Relaxed structures: R-3c Fe2O3(0001) on Fm-3m Na2Te(111)

1 cell of Fe2O3(0001) on 1 of Na2Te(111), with [2-1-10] along [10-1]; the film is strained by +2.3% and +2.3% in the plane and −1.4% along its normal. The learned potential PET-MAD placed the film on the substrate, for up to three pairs of terminations. DFT then relaxed up to 6 Å on each side of the interface, with the rest of the substrate held and the rest of the film rigid, and the same atoms of each slab alone.

The interface (20 Fe, 10 Na, 30 O and 5 Te atoms), relaxed in r2SCAN+rVV10:
65
Lattice="5.1078 0 0 -2.5539 4.4234 0 0 0 53.76" pbc="T T F"
Na 2.556 1.477 6.526
Te 0.004 2.951 7.395
Na 0.007 0.006 8.496
Na -0.004 2.945 10.558
Te 0 0 11.607
Na 2.554 1.474 12.649
Na 0 0 14.734
Te 2.554 1.474 15.777
Na 0 2.949 16.82
Na 2.554 1.474 18.905
Te 0 2.949 19.948
Na 2.553 4.423 20.891
Na -0.005 2.944 23.097
Te 2.548 4.418 23.947
Na 2.549 1.467 25.389
Fe 2.548 4.416 26.63
O 3.328 0.059 27.086
O 0.94 1.496 27.086
O 3.379 2.846 27.086
Fe -0.005 2.941 27.933
Fe 2.549 1.467 28.439
O -0.804 1.577 29.324
O 1.576 2.932 29.324
O -0.787 4.316 29.323
Fe 2.549 4.416 30.135
Fe -0.005 2.941 30.77
O 0.746 1.333 31.572
O -1.774 3.095 31.57
O 1.01 4.396 31.57
Fe 2.549 1.467 32.36
Fe 2.549 4.416 33.022
O 1.796 0.127 33.812
O 4.086 1.485 33.812
O 1.762 2.789 33.812
Fe -0.006 2.942 34.624
Fe 2.548 1.467 35.261
O 0.78 1.62 36.074
O -1.544 2.921 36.074
O 0.746 4.282 36.076
Fe 2.549 4.416 36.864
Fe -0.005 2.941 37.525
O 1.532 0.011 38.315
O 4.316 1.314 38.315
O 1.796 3.076 38.316
Fe 2.548 1.467 39.128
Fe 2.548 4.416 39.764
O 3.334 0.146 40.578
O 1.01 1.447 40.578
O 3.3 2.808 40.579
Fe -0.005 2.942 41.367
Fe 2.549 1.467 42.029
O -0.758 1.601 42.819
O 1.532 2.96 42.819
O -0.792 4.263 42.819
Fe 2.548 4.415 43.63
Fe -0.006 2.94 44.189
O 0.785 1.357 45.036
O 3.336 3.048 45.036
O 0.972 4.418 45.034
Fe 2.548 1.467 46.019
Fe 2.548 4.415 46.388
O 1.706 0.096 47.224
O 4.157 1.423 47.226
O 1.781 2.881 47.225
Fe -0.007 2.942 47.303

The strained slab of R-3c Fe2O3(0001) alone (20 Fe and 30 O atoms), relaxed in r2SCAN+rVV10:
50
Lattice="5.1078 0 0 -2.5539 4.4234 0 0 0 33.6" pbc="T T F"
Fe 2.549 4.416 6.62
O 3.314 0.055 6.712
O 0.944 1.51 6.711
O 3.389 2.835 6.712
Fe -0.005 2.941 7.537
Fe 2.549 1.467 7.97
O -0.799 1.557 8.921
O 1.591 2.946 8.921
O -0.807 4.321 8.92
Fe 2.549 4.416 9.775
Fe -0.005 2.941 10.366
O 0.747 1.334 11.178
O -1.773 3.095 11.177
O 1.011 4.396 11.177
Fe 2.549 1.467 11.966
Fe 2.549 4.416 12.628
O 1.797 0.127 13.418
O 4.087 1.486 13.418
O 1.763 2.789 13.417
Fe -0.006 2.942 14.23
Fe 2.548 1.467 14.867
O 0.781 1.621 15.68
O -1.543 2.922 15.68
O 0.747 4.283 15.682
Fe 2.549 4.416 16.47
Fe -0.005 2.941 17.131
O 1.533 0.011 17.921
O 4.316 1.315 17.921
O 1.797 3.076 17.922
Fe 2.548 1.467 18.734
Fe 2.549 4.416 19.37
O 3.334 0.146 20.184
O 1.011 1.447 20.183
O 3.301 2.808 20.185
Fe -0.005 2.942 20.973
Fe 2.549 1.467 21.635
O -0.757 1.601 22.425
O 1.533 2.96 22.425
O -0.791 4.264 22.424
Fe 2.548 4.416 23.236
Fe -0.005 2.941 23.795
O 0.785 1.357 24.642
O 3.337 3.048 24.642
O 0.972 4.418 24.64
Fe 2.548 1.467 25.625
Fe 2.549 4.416 25.994
O 1.707 0.096 26.83
O 4.157 1.423 26.832
O 1.782 2.882 26.831
Fe -0.006 2.942 26.909
